Relaxed surfaces of Bi2Ti2O7 (Fd-3m)

Miller indices refer to the conventional cell with roughly a = 10.4 Å. A slab's termination, or an adsorbate's site, needn't be the most stable one. Unless it was free, the lattice is the bulk crystal's, which may come from another functional.

A (331) slab (20 Bi, 70 O and 20 Ti atoms), relaxed in r2SCAN with the first 43 atoms held:
110
Lattice="7.2986 0 0 3.6493 15.9069 0 0 0 27.0268" pbc="T T F"
Ti 3.649 5.023 11.32
Ti 7.299 5.023 11.32
Ti 5.474 12.977 11.32
Bi 9.123 12.977 11.32
O 1.825 4.284 11.494
O 4.025 11.807 11.981
O 6.923 11.807 11.981
O 5.474 1.772 12.086
O 1.825 1.256 12.208
O 3.274 6.612 12.434
O 7.674 6.612 12.434
Bi 0 0 12.504
Bi 3.649 0 12.504
Ti 1.825 7.953 12.504
Bi 5.474 7.953 12.504
O 3.274 9.295 12.573
O 7.674 9.295 12.573
O 9.123 14.651 12.8
O 5.474 14.135 12.921
O 4.025 4.1 13.026
O 6.923 4.1 13.026
O 9.123 11.623 13.513
Bi 1.825 2.93 13.688
Ti 5.474 2.93 13.688
Ti 3.649 10.884 13.688
Ti 7.299 10.884 13.688
O 5.474 10.144 13.862
O 4.025 1.76 14.349
O 6.923 1.76 14.349
O 1.825 7.633 14.454
O 5.474 7.116 14.576
O 4.025 12.472 14.802
O 6.923 12.472 14.802
Bi 3.649 5.86 14.872
Bi 7.299 5.86 14.872
Ti 5.474 13.814 14.872
Bi 9.123 13.814 14.872
O 4.025 15.156 14.941
O 6.923 15.156 14.941
O 1.825 4.605 15.168
O 5.474 4.088 15.289
O 3.274 9.96 15.394
O 7.674 9.96 15.394
O 5.474 5.991 7.267
O 1.825 6.18 7.341
Bi 3.56 4.747 7.562
Bi 7.388 4.747 7.562
O 1.825 3.472 8.206
O 5.474 3.103 8.308
O 3.345 8.476 8.483
O 7.603 8.476 8.483
O 5.474 15.192 8.495
O 9.123 14.664 8.637
Ti 1.825 7.505 8.796
Bi 5.474 7.157 9.028
Ti 3.641 15.14 9.08
Ti 7.307 15.14 9.08
O 3.443 5.812 9.461
O 7.505 5.812 9.461
O 4.007 0.821 9.74
O 6.941 0.821 9.74
O 9.123 11.485 9.739
O 5.474 11.84 9.814
Ti 5.474 2.349 9.911
Bi 1.825 2.465 10.054
Bi 3.655 10.198 10.116
Bi 7.293 10.198 10.116
O 3.958 3.353 10.447
O 6.99 3.353 10.447
O 9.123 8.12 10.634
O 5.474 9.013 10.595
O 3.912 14.204 10.647
O 7.036 14.204 10.647
O 5.474 5.751 11.22
O 1.825 1.617 15.868
Ti 9.123 8.929 15.917
Bi 5.474 9.108 15.917
Ti 3.575 0.866 16.093
Ti 7.373 0.866 16.093
O 5.474 0.068 16.297
O 3.338 7.602 16.665
O 7.61 7.602 16.665
O 5.474 13.45 16.848
Ti 5.474 3.659 17.04
O 4.096 2.439 17.105
O 6.852 2.439 17.105
Bi 1.825 3.901 17.375
O 9.123 13.239 17.401
O 4.002 5.004 17.473
O 6.946 5.004 17.473
O 9.123 9.825 17.642
O 4.062 15.825 17.699
O 6.886 15.825 17.699
O 5.474 10.134 17.994
Bi 3.645 11.909 18.01
Bi 7.303 11.909 18.01
Ti 3.557 6.759 18.235
Ti 7.391 6.759 18.235
Ti 5.474 14.533 18.27
Bi 9.123 15.182 18.31
O 1.825 5.898 18.477
O 5.474 7.105 18.6
O 4.063 13.63 19.158
O 6.885 13.63 19.158
Ti 9.123 9.559 19.417
O 3.255 8.066 19.525
O 7.693 8.066 19.525
Bi 5.474 8.992 19.758
O 3.237 10.709 19.774
O 7.711 10.709 19.774

A (411) slab (36 Bi, 126 O and 36 Ti atoms), relaxed in r2SCAN with the first 72 atoms held:
198
Lattice="7.2986 0 0 0 30.9653 0 0 0 25.6479" pbc="T T F"
O 1.825 6.451 10.999
Ti 0 10.322 10.999
Ti 3.649 10.322 10.999
O 5.474 14.192 10.999
Bi 0 25.804 10.999
Bi 3.649 25.804 10.999
O 4.025 0.076 11.482
O 6.923 0.076 11.482
O 5.474 6.274 11.5
O 0.375 23.3 11.482
O 3.274 23.3 11.482
O 1.825 29.498 11.5
Bi 1.825 4.301 11.608
Ti 5.474 4.301 11.608
Ti 1.825 19.783 11.608
Bi 5.474 19.783 11.608
O 5.474 2.327 11.715
O 4.025 8.525 11.733
O 6.923 8.525 11.733
O 1.825 10.069 11.715
O 0.375 16.266 11.733
O 3.274 16.266 11.733
O 1.825 2.15 12.216
Bi 0 13.762 12.216
Bi 3.649 13.762 12.216
O 5.474 25.374 12.216
Ti 0 29.245 12.216
Ti 3.649 29.245 12.216
O 4.025 11.258 12.699
O 6.923 11.258 12.699
O 5.474 17.456 12.716
O 0.375 19 12.699
O 3.274 19 12.699
O 1.825 25.197 12.716
Bi 1.825 7.741 12.824
Ti 5.474 7.741 12.824
Ti 1.825 23.224 12.824
Bi 5.474 23.224 12.824
O 4.025 4.224 12.949
O 6.923 4.224 12.949
O 1.825 21.25 12.932
O 0.375 27.448 12.949
O 3.274 27.448 12.949
O 5.474 28.992 12.932
Bi 0 1.72 13.432
Bi 3.649 1.72 13.432
O 1.825 13.332 13.432
Ti 0 17.203 13.432
Ti 3.649 17.203 13.432
O 5.474 21.074 13.432
O 1.825 5.414 13.932
O 4.025 6.957 13.915
O 6.923 6.957 13.915
O 5.474 13.155 13.932
O 0.375 30.181 13.915
O 3.274 30.181 13.915
Bi 1.825 11.182 14.04
Ti 5.474 11.182 14.04
Ti 1.825 26.665 14.04
Bi 5.474 26.665 14.04
O 5.474 9.208 14.148
O 1.825 16.95 14.148
O 4.025 15.406 14.165
O 6.923 15.406 14.165
O 0.375 23.148 14.165
O 3.274 23.148 14.165
O 5.474 1.29 14.649
Ti 0 5.161 14.649
Ti 3.649 5.161 14.649
O 1.825 9.032 14.649
Bi 0 20.644 14.649
Bi 3.649 20.644 14.649
O 1.525 18.96 7.117
O 2.053 8.137 7.178
O 3.419 4.591 7.406
O 4.266 24.755 7.54
Bi 4.235 30.739 7.566
O 1.739 11.323 7.731
Ti 7.24 15.427 7.724
Bi 2.09 24.603 7.721
O 6.347 27.258 7.746
O 5.845 3.508 7.925
O 3.934 28.54 7.92
O 0.553 13.824 7.976
Ti 5.797 25.506 8.04
O 5.561 15.204 8.139
Bi 3.377 18.833 8.142
O 0.054 21.573 8.11
O 0.805 5.328 8.235
Ti 1.759 9.562 8.185
O 3.282 13.606 8.179
Bi 5.319 9.456 8.309
O 2.275 30.596 8.328
Bi 2.737 6.325 8.439
O 3.654 20.948 8.388
Ti 4.097 3.412 8.572
O 5.21 7.487 8.646
Bi 0.137 19.473 8.552
Ti 0.157 3.653 8.741
O 7.113 24.397 8.666
Ti 1.86 12.749 8.944
O 4.259 1.481 8.998
Bi 5.097 13.107 9.042
O 0.462 16.509 8.99
O 1.987 2.98 9.15
O 5.624 30.151 9.093
O 0.232 9.252 9.19
O 3.265 9.532 9.224
O 3.191 16.525 9.205
O 2.121 23.124 9.159
O 2.148 26.1 9.2
Ti 5.519 28.246 9.161
Bi 2.158 28.521 9.19
O 7.018 1.722 9.467
Ti 0.029 22.488 9.643
O 5.341 26.142 9.692
O 5.092 18.616 9.798
Ti 3.662 22.096 9.786
O 1.907 18.794 9.932
Bi 6.921 6.857 9.984
Bi 1.692 0.995 10.085
O 4.188 4.299 10.149
O 5.481 22.513 10.09
O 5.47 10.431 10.243
O 0.521 11.932 10.202
O 3.371 12.144 10.253
Bi 5.079 16.541 10.309
O 7.009 4.356 10.389
Ti 1.81 16.135 10.393
Ti 5.566 0.871 10.464
O 1.765 14.314 10.514
O 3.961 28.227 10.478
O 6.827 28.209 10.514
O 0.376 20.776 10.571
O 3.452 20.75 10.974
O 3.452 25.698 14.674
O 1.765 1.169 15.134
O 6.827 18.239 15.134
O 0.376 25.672 15.077
Ti 5.566 14.611 15.184
O 3.961 18.221 15.17
O 7.009 11.127 15.259
Bi 5.079 29.907 15.339
Ti 1.81 30.313 15.254
O 3.371 3.339 15.395
O 0.521 3.55 15.446
O 5.47 5.052 15.405
O 4.188 11.183 15.499
Bi 1.692 14.488 15.562
O 5.481 23.935 15.558
Bi 6.921 8.626 15.663
O 1.907 27.654 15.716
O 5.092 27.832 15.849
Ti 3.662 24.352 15.862
O 5.341 20.306 15.956
Ti 0.029 23.96 16.005
O 7.018 13.761 16.18
O 3.265 5.951 16.424
O 2.148 20.348 16.448
O 3.191 29.923 16.443
O 0.232 6.231 16.458
O 1.987 12.503 16.498
Bi 2.158 17.927 16.458
Ti 5.519 18.202 16.487
O 2.121 23.324 16.489
Bi 5.097 2.375 16.606
O 5.624 16.297 16.555
Ti 1.86 2.734 16.704
O 4.259 14.002 16.65
O 0.462 29.939 16.658
Ti 0.157 11.83 16.907
O 5.21 7.995 17.002
O 7.113 22.051 16.982
Ti 4.097 12.07 17.076
Bi 0.137 26.975 17.096
Bi 2.737 9.158 17.209
Bi 5.319 6.027 17.338
O 2.275 15.852 17.32
O 3.654 25.5 17.26
O 0.805 10.155 17.413
O 5.561 0.279 17.508
O 3.282 1.877 17.469
Ti 1.759 5.921 17.463
O 0.054 24.875 17.538
Bi 3.377 27.615 17.506
Ti 5.797 20.942 17.608
O 0.553 1.659 17.672
O 5.845 11.974 17.722
O 3.934 17.908 17.728
Ti 7.24 0.055 17.924
O 1.739 4.16 17.917
O 6.347 19.19 17.901
Bi 2.09 21.845 17.927
Bi 4.235 15.709 18.082
O 4.266 21.693 18.107
O 3.419 10.892 18.242
O 2.053 7.346 18.47
O 1.525 27.488 18.531

A (331) slab (20 Bi, 70 O and 20 Ti atoms), relaxed in r2SCAN with the first 44 atoms held:
110
Lattice="7.2986 0 0 3.6493 15.9069 0 0 0 26.4181" pbc="T T F"
O 1.825 1.577 11.024
Ti 3.649 0.837 11.198
Ti 7.299 0.837 11.198
Bi 5.474 8.791 11.198
Ti 9.123 8.791 11.198
O 5.474 0.098 11.372
O 3.274 7.621 11.859
O 7.674 7.621 11.859
O 5.474 13.493 11.964
O 9.123 12.977 12.086
O 4.025 2.426 12.313
O 6.923 2.426 12.313
Bi 1.825 3.767 12.382
Ti 5.474 3.767 12.382
Bi 3.649 11.721 12.382
Bi 7.299 11.721 12.382
O 4.025 5.109 12.451
O 6.923 5.109 12.451
O 5.474 10.465 12.678
O 9.123 9.949 12.8
O 4.025 15.821 12.905
O 6.923 15.821 12.905
O 5.474 7.437 13.392
Ti 3.649 6.698 13.566
Ti 7.299 6.698 13.566
Ti 5.474 14.651 13.566
Bi 9.123 14.651 13.566
O 1.825 5.958 13.74
O 4.025 13.481 14.227
O 6.923 13.481 14.227
O 5.474 3.447 14.332
O 1.825 2.93 14.454
Bi 3.649 1.674 14.75
Bi 7.299 1.674 14.75
O 3.274 8.286 14.681
O 7.674 8.286 14.681
Bi 5.474 9.628 14.75
Ti 9.123 9.628 14.75
O 3.274 10.97 14.819
O 7.674 10.97 14.819
O 5.474 0.419 15.046
O 5.474 15.809 15.168
O 4.025 5.774 15.273
O 6.923 5.774 15.273
Bi 5.474 8.732 7.307
O 1.825 1.299 7.413
O 3.236 6.901 7.477
O 7.712 6.901 7.477
O 3.26 9.56 7.592
O 7.688 9.56 7.592
Ti 9.123 8.055 7.733
O 9.123 14.582 7.889
Bi 3.77 15.794 7.873
Bi 7.178 15.794 7.873
O 5.474 14.365 8.029
O 3.978 4.008 8.228
O 6.97 4.008 8.228
O 5.474 10.632 8.427
O 9.123 11.633 8.697
Bi 1.825 2.828 8.873
Ti 3.554 10.857 8.884
Ti 7.394 10.857 8.884
Ti 5.474 3.083 8.979
O 5.474 7.838 9.142
Bi 3.695 5.891 9.334
Bi 7.253 5.891 9.334
O 4.074 1.641 9.375
O 6.874 1.641 9.375
O 1.825 7.902 9.525
O 4.035 12.544 9.759
O 6.913 12.544 9.759
Bi 9.123 13.689 9.806
O 1.825 5.056 9.954
Ti 5.474 13.779 9.993
O 4.036 15.181 10.007
O 6.912 15.181 10.007
O 5.474 4.028 10.433
O 3.388 9.994 10.491
O 7.56 9.994 10.491
O 9.123 13.405 15.774
Bi 1.825 4.905 15.893
Ti 3.628 12.598 16.02
Ti 7.32 12.598 16.02
Ti 5.474 4.869 16.077
O 5.474 11.93 16.214
O 9.123 9.199 16.649
O 3.941 3.599 16.732
O 7.007 3.599 16.732
O 3.513 0.967 17.04
O 7.435 0.967 17.04
O 5.474 9.239 17.003
O 3.968 14.186 16.977
O 6.98 14.186 16.977
Bi 9.123 15.212 17.083
Bi 3.639 7.683 17.305
Bi 7.309 7.683 17.305
Ti 5.474 15.417 17.266
O 5.474 6.028 17.504
O 1.825 6.421 17.503
O 3.232 11.563 17.559
O 7.716 11.563 17.559
Ti 3.66 2.444 18.073
Ti 7.288 2.444 18.073
Ti 9.123 10.2 18.184
Bi 5.474 10.955 18.189
O 1.825 2.804 18.506
O 5.474 2.306 18.714
O 3.266 9.237 18.851
O 7.682 9.237 18.851
O 5.474 15.708 18.897

A (210) slab (20 Bi, 70 O and 20 Ti atoms), relaxed in r2SCAN with the first 45 atoms held:
110
Lattice="10.3218 0 0 -5.1609 11.5401 0 0 0 27.6314" pbc="T T F"
O -1.29 5.43 11.491
O 1.29 4.718 11.729
O -4.401 10.963 11.966
O -1.29 10.963 11.966
O 1.821 10.963 11.966
O 6.451 5.668 12.203
O 3.871 4.956 12.441
Ti 2.58 3.462 12.543
Bi 7.741 3.462 12.543
Bi 0 9.232 12.543
Ti 5.161 9.232 12.543
O 1.29 1.968 12.645
O 9.032 1.256 12.883
O -1.821 7.501 13.12
O 1.29 7.501 13.12
O 4.401 7.501 13.12
O 3.871 2.206 13.357
O 6.451 1.494 13.595
Bi 2.58 0 13.697
Ti 7.741 0 13.697
Bi 0 5.77 13.697
Ti 5.161 5.77 13.697
O 3.871 10.046 13.799
O -3.871 9.334 14.037
O -1.29 4.039 14.274
O 1.821 4.039 14.274
O 5.92 4.039 14.274
O 1.29 10.284 14.511
O -1.29 9.572 14.749
Bi 0 2.308 14.851
Ti 5.161 2.308 14.851
Ti -2.58 8.078 14.851
Bi 2.58 8.078 14.851
O 6.451 6.584 14.953
O 3.871 5.872 15.191
O 1.29 0.577 15.428
O 4.401 0.577 15.428
O 8.501 0.577 15.428
O -1.29 6.822 15.665
O 1.29 6.11 15.903
Ti 2.58 4.616 16.005
Bi 7.741 4.616 16.005
Ti 0 10.386 16.005
Bi 5.161 10.386 16.005
O 3.871 3.122 16.107
O 2.112 1.571 7.445
Bi 0.386 0.599 8.032
Bi 2.372 5.238 8.007
O 3.862 3.722 8.342
O -0.79 9.218 8.278
O -4.003 10.232 8.367
O 3.355 9.825 8.603
Ti 2.824 2.276 9.028
O 1.32 3.804 9.101
Bi 7.881 1.945 9.182
O 0.359 6.183 9.196
Bi 4.934 8.583 9.156
O 3.569 6.409 9.332
O 6.587 0.254 9.399
O 3.917 0.784 9.381
Ti -0.035 8.016 9.36
Bi -2.116 10.351 9.629
O 6.943 6.218 9.701
O 1.214 1.194 9.877
Ti 2.442 10.478 10.144
O 9.012 0.421 10.213
Bi 5.338 4.879 10.211
O 1.296 8.839 10.312
O 6.571 3.001 10.441
Ti 0.048 4.605 10.408
O -0.881 2.983 10.609
O -1.265 8.139 10.657
O 3.33 2.818 10.889
O 3.875 9.077 11.036
Ti -2.712 6.925 11.339
O 6.371 8.355 11.283
Bi 4.987 1.264 11.445
Ti 0.09 1.044 11.502
Bi 2.83 6.962 11.549
O 6.519 2.338 16.193
O -3.383 8.837 16.544
O 0.726 8.704 16.634
O 3.608 8.687 16.744
O 1.346 3.295 16.805
O 8.986 2.753 16.913
Ti 7.737 1.087 16.954
O 1.301 11.339 17.08
Bi 3.27 1.474 17.386
Bi 4.959 6.65 17.422
Ti -0.211 6.89 17.365
O -1.299 10.604 17.462
O -0.834 5.171 17.672
O 3.291 5.223 17.665
O 4.013 11.452 17.76
Ti -2.481 9.386 18.039
O 6.123 4.94 18.091
Ti 0.133 3.5 18.188
O -1.473 7.886 18.332
Bi 2.287 8.929 18.434
O 1.205 7.046 18.654
O 4.616 2.143 18.801
O -3.774 10.392 18.861
O 0.161 1.964 19.146
O 3.713 7.358 19.118
Ti 10.25 0.079 19.298
O 1.201 4.487 19.332
Ti 2.583 5.659 19.307
Bi 5.543 3.735 19.726
O 3.874 4.831 20.291
O 4.107 11.11 20.517
